Relaxed structures: Na2CaOF2

Biaxial strain was applied to Na2CaOF2 in the (001) plane. Positive strain is tensile. Indices refer to the conventional cell of the ordered crystal (P4/mmm). The atoms and the rest of the lattice relaxed, so that the only stress is the imposed one.

Na2CaOF2 (P4/mmm), relaxed in PBEsol (VASP):
{"group": "P4/mmm", "cell": {"a": 4.647, "c": 4.555}, "sites": [["Ca", "1d", 0.5, 0.5, 0.5], ["F", "2e", 0, 0.5, 0.5], ["Na", "2f", 0, 0.5, 0], ["O", "1c", 0.5, 0.5, 0]]}

Na2CaOF2 (P4/mmm), -1% biaxial strain in the (001) plane, relaxed in PBEsol (VASP):
{"group": "P4/mmm", "cell": {"a": 4.6, "c": 4.571}, "sites": [["Ca", "1d", 0.5, 0.5, 0.5], ["F", "2e", 0, 0.5, 0.5], ["Na", "2f", 0, 0.5, 0], ["O", "1c", 0.5, 0.5, 0]]}

Na2CaOF2 (P4/mmm), -1% biaxial strain in the (001) plane, relaxed in PBE (Quantum ESPRESSO):
{"group": "P4/mmm", "cell": {"a": 4.663, "c": 4.612}, "sites": [["Ca", "1d", 0.5, 0.5, 0.5], ["F", "2e", 0, 0.5, 0.5], ["Na", "2f", 0, 0.5, 0], ["O", "1c", 0.5, 0.5, 0]]}

Na2CaOF2 (P4/mmm), -0.5% biaxial strain in the (001) plane, relaxed in PBEsol (VASP):
{"group": "P4/mmm", "cell": {"a": 4.624, "c": 4.563}, "sites": [["Ca", "1d", 0.5, 0.5, 0.5], ["F", "2e", 0, 0.5, 0.5], ["Na", "2f", 0, 0.5, 0], ["O", "1c", 0.5, 0.5, 0]]}

Na2CaOF2 (P4/mmm), -0.5% biaxial strain in the (001) plane, relaxed in PBE (Quantum ESPRESSO):
{"group": "P4/mmm", "cell": {"a": 4.686, "c": 4.603}, "sites": [["Ca", "1d", 0.5, 0.5, 0.5], ["F", "2e", 0, 0.5, 0.5], ["Na", "2f", 0, 0.5, 0], ["O", "1c", 0.5, 0.5, 0]]}

Na2CaOF2 (P4/mmm), +0.5% biaxial strain in the (001) plane, relaxed in PBEsol (VASP):
{"group": "P4/mmm", "cell": {"a": 4.67, "c": 4.547}, "sites": [["Ca", "1d", 0.5, 0.5, 0.5], ["F", "2e", 0, 0.5, 0.5], ["Na", "2f", 0, 0.5, 0], ["O", "1c", 0.5, 0.5, 0]]}

Na2CaOF2 (P4/mmm), +0.5% biaxial strain in the (001) plane, relaxed in PBE (Quantum ESPRESSO):
{"group": "P4/mmm", "cell": {"a": 4.733, "c": 4.586}, "sites": [["Ca", "1d", 0.5, 0.5, 0.5], ["F", "2e", 0, 0.5, 0.5], ["Na", "2f", 0, 0.5, 0], ["O", "1c", 0.5, 0.5, 0]]}

Na2CaOF2 (P4/mmm), +1% biaxial strain in the (001) plane, relaxed in PBEsol (VASP):
{"group": "P4/mmm", "cell": {"a": 4.693, "c": 4.54}, "sites": [["Ca", "1d", 0.5, 0.5, 0.5], ["F", "2e", 0, 0.5, 0.5], ["Na", "2f", 0, 0.5, 0], ["O", "1c", 0.5, 0.5, 0]]}

Na2CaOF2 (P4/mmm), +1% biaxial strain in the (001) plane, relaxed in PBE (Quantum ESPRESSO):
{"group": "P4/mmm", "cell": {"a": 4.757, "c": 4.578}, "sites": [["Ca", "1d", 0.5, 0.5, 0.5], ["F", "2e", 0, 0.5, 0.5], ["Na", "2f", 0, 0.5, 0], ["O", "1c", 0.5, 0.5, 0]]}

Na2CaOF2 (P4/mmm), +1% biaxial strain in the (001) plane, other dimensions held, relaxed in PBEsol (VASP):
{"group": "P4/mmm", "cell": {"a": 4.693, "c": 4.555}, "sites": [["Ca", "1d", 0.5, 0.5, 0.5], ["F", "2e", 0, 0.5, 0.5], ["Na", "2f", 0, 0.5, 0], ["O", "1c", 0.5, 0.5, 0]]}

Na2CaOF2 (P4/mmm), +1% biaxial strain in the (001) plane, other dimensions held, relaxed in PBE (Quantum ESPRESSO):
{"group": "P4/mmm", "cell": {"a": 4.757, "c": 4.595}, "sites": [["Ca", "1d", 0.5, 0.5, 0.5], ["F", "2e", 0, 0.5, 0.5], ["Na", "2f", 0, 0.5, 0], ["O", "1c", 0.5, 0.5, 0]]}
